Relaxed surfaces of Zr6ZnTe2 (P-62m)

Miller indices refer to the conventional cell with roughly a = 7.6 Å, c = 3.9 Å. A slab's termination, or an adsorbate's site, needn't be the most stable one. Unless it was free, the lattice is the bulk crystal's, which may come from another functional.

A (10-10) slab (4 Te, 2 Zn and 12 Zr atoms), relaxed in r2SCAN:
18
Lattice="3.9146 0 0 0 7.6125 0 0 0 26.969" pbc="T T F"
Zr 0 5.388 7.841
Te 1.957 0.056 7.943
Zr 1.957 2.94 8.518
Zr 0 0.708 10.213
Zn 0 3.736 10.176
Zr 1.957 5.626 10.191
Zr 1.957 2.865 11.783
Te 1.957 7.598 12.389
Zr 0 5.337 12.87
Zr 0 1.53 14.099
Te 1.957 3.791 14.58
Zr 1.957 6.672 15.186
Zr 1.957 1.819 16.778
Zr 0 4.514 16.756
Zn 0 7.543 16.793
Zr 1.957 6.747 18.451
Te 1.957 3.862 19.026
Zr 0 1.582 19.128

A (11-20) slab (6 Te, 3 Zn and 18 Zr atoms), relaxed in r2SCAN with the first 9 atoms held:
27
Lattice="3.9146 0 0 0 13.1852 0 0 0 25.3792" pbc="T T F"
Zr 1.957 6.593 11.306
Zr 0 3.904 11.599
Zr 0 9.281 11.599
Zr 0 0 12.449
Te 1.957 2.198 13.151
Zn 0 6.593 13.151
Te 1.957 10.988 13.151
Zr 1.957 4.995 14.073
Zr 1.957 8.19 14.073
Zr 1.957 0 7.452
Zr 0 2.457 7.99
Zr 0 10.729 7.99
Zr 0 6.593 8.976
Te 1.957 4.392 9.196
Te 1.957 8.793 9.196
Zn 0 0 9.363
Zr 1.957 1.617 10.275
Zr 1.957 11.568 10.275
Zr 1.957 0 15.163
Zr 0 2.681 15.448
Zr 0 10.504 15.448
Zr 0 6.593 16.052
Te 1.957 4.504 17.049
Te 1.957 8.682 17.049
Zn 0 0 17.062
Zr 1.957 1.69 17.729
Zr 1.957 11.495 17.729

A (21-30) slab (10 Te, 5 Zn and 30 Zr atoms), relaxed in r2SCAN with the first 18 atoms held:
45
Lattice="3.9146 0 0 0 20.1408 0 0 0 28.2067" pbc="T T F"
Zn 0 1.439 12.024
Zr 0 10.978 12.484
Zr 1.957 3.181 12.628
Zr 0 14.973 12.58
Zr 1.957 8.283 12.704
Te 1.957 17.264 12.854
Zr 1.957 0.044 13.231
Zr 0 5.699 13.5
Te 1.957 12.948 13.685
Zn 0 8.632 14.516
Zr 0 18.171 14.975
Zr 0 2.025 15.072
Zr 1.957 10.375 15.119
Zr 1.957 15.476 15.196
Te 1.957 4.316 15.346
Zr 1.957 7.237 15.723
Zr 0 12.892 15.991
Te 1.957 0 16.177
Zr 1.957 14.05 7.681
Zr 0 16.586 7.834
Zr 0 11.71 8.665
Te 1.957 18.755 8.652
Zn 0 14.385 9.564
Zr 1.957 1.144 10.188
Zr 0 3.669 10.235
Te 1.957 10.04 10.211
Zr 1.957 16.14 10.159
Zr 0 7.845 10.411
Zr 1.957 12.962 10.752
Zr 0 18.667 11.02
Te 1.957 5.739 11.067
Zn 0 15.745 16.993
Zr 0 9.206 17.371
Zr 0 5.246 17.501
Zr 1.957 17.539 17.584
Zr 1.957 2.556 17.735
Te 1.957 11.483 17.912
Zr 1.957 14.426 18.287
Zr 0 0.007 18.518
Te 1.957 7.348 18.738
Zn 0 2.937 19.595
Zr 0 16.516 19.723
Zr 1.957 4.715 19.935
Te 1.957 18.68 20.41
Zr 1.957 1.417 20.578

A (11-21) slab (8 Te, 4 Zn and 24 Zr atoms), relaxed in r2SCAN with the first 18 atoms held:
36
Lattice="8.5601 0 0 -1.5947 8.4102 0 0 0 24.5933" pbc="T T F"
Te 7.86 2.601 10.229
Te 1.091 8.207 10.229
Zr 5.585 0.622 10.481
Zr -0.429 5.603 10.481
Zr 5.296 3.89 10.89
Zr 2.835 5.928 10.89
Zr 2.2 2.657 11.09
Zr 0.121 0.146 11.635
Zn 5.371 6.485 11.593
Te 4.476 1.959 12.958
Te 1.091 4.762 12.958
Zr 7.375 2.784 13.21
Zr 1.361 7.765 13.21
Zr 7.086 6.051 13.619
Zr 4.625 8.089 13.619
Zr 3.99 4.818 13.819
Zn 0.196 0.236 14.322
Zr 1.911 2.307 14.364
Te 6.086 0.505 7.389
Te -0.638 6.073 7.389
Zr 6.422 3.474 7.981
Zr 2.216 6.957 7.981
Zr 3.512 1.761 8.253
Zr 1.075 3.779 8.253
Zr 0.462 0.558 8.48
Zn 3.682 4.446 8.585
Zr 5.385 6.502 8.918
Zr 4.744 1.487 15.759
Zr 0.577 4.938 15.759
Te 6.294 4.112 15.895
Te 2.868 6.95 15.895
Zr 5.821 7.028 16.319
Zr 7.951 1.73 16.374
Zr 0.219 8.134 16.374
Zr 3.525 4.256 16.749
Zn 1.896 2.29 17.222
